Relaxed structures: F-43m InP(110) on Fm-3m SrF2(110)

1 cell of InP(110) on 1 of SrF2(110), with [1-10] along [1-10]; the film is strained by −1.9% and −1.9% in the plane and +1.5% along its normal. The learned potential PET-MAD placed the film on the substrate, for up to three pairs of terminations. DFT then relaxed up to 6 Å on each side of the interface, with the rest of the substrate held and the rest of the film rigid, and the same atoms of each slab alone.

The interface (18 F, 11 In, 11 P and 9 Sr atoms), relaxed in r2SCAN+rVV10:
49
Lattice="4.0827 0 0 0 5.7739 0 0 0 53.76" pbc="T T F"
F 2.042 4.419 6.843
F 2.042 1.354 6.851
Sr 0 0 6.978
Sr 2.04 2.887 8.802
F 0.001 1.447 8.89
F 0.001 4.326 8.889
Sr 4.082 0 10.927
F 2.042 1.446 10.893
F 2.042 4.326 10.891
F 0 1.444 12.948
Sr 2.041 2.887 12.948
F 0 4.33 12.948
Sr 0 0 14.99
F 2.041 1.444 14.99
F 2.041 4.33 14.99
F 0 1.444 17.031
Sr 2.041 2.887 17.031
F 0 4.33 17.031
F 2.041 1.443 19.087
F 2.041 4.325 19.058
Sr 4.082 5.771 19.065
F 4.081 4.299 21.021
Sr 2.04 2.907 21.129
F 4.081 1.448 21.165
F 2.039 4.58 22.801
Sr 4.081 5.737 23.082
F 2.039 1.44 23.594
P 4.078 3.711 25.363
In 2.037 2.359 25.671
P 2.036 0.661 27.554
In 4.077 4.941 27.571
In 2.036 2.069 29.685
P 4.078 3.555 29.695
P 2.037 0.667 31.804
In 4.077 4.962 31.804
In 2.036 2.075 33.917
P 4.079 3.554 33.917
P 2.037 0.667 36.03
In 4.077 4.962 36.029
In 2.036 2.075 38.142
P 4.079 3.554 38.143
P 2.037 0.667 40.256
In 4.077 4.962 40.255
In 2.04 2.1 42.33
P 4.082 3.587 42.392
P 2.045 0.676 44.447
In 0.004 4.973 44.559
In 2.038 2.495 46.159
P 4.082 3.752 46.827

The strained slab of F-43m InP(110) alone (11 In and 11 P atoms), relaxed in r2SCAN+rVV10:
22
Lattice="4.0827 0 0 0 5.7739 0 0 0 35.84" pbc="T T F"
P 4.065 3.784 7.105
In 2.024 2.522 7.782
In 4.066 4.985 9.371
P 2.025 0.697 9.5
In 2.023 2.125 11.613
P 4.065 3.613 11.552
P 2.022 0.693 13.695
In 4.062 4.987 13.694
In 2.02 2.1 15.807
P 4.063 3.58 15.808
P 2.022 0.693 17.921
In 4.062 4.987 17.92
In 2.02 2.1 20.033
P 4.063 3.58 20.033
P 2.022 0.693 22.146
In 4.062 4.987 22.146
In 2.024 2.125 24.221
P 4.066 3.612 24.283
P 2.029 0.702 26.337
In 4.071 4.999 26.45
In 2.023 2.521 28.05
P 4.066 3.777 28.718
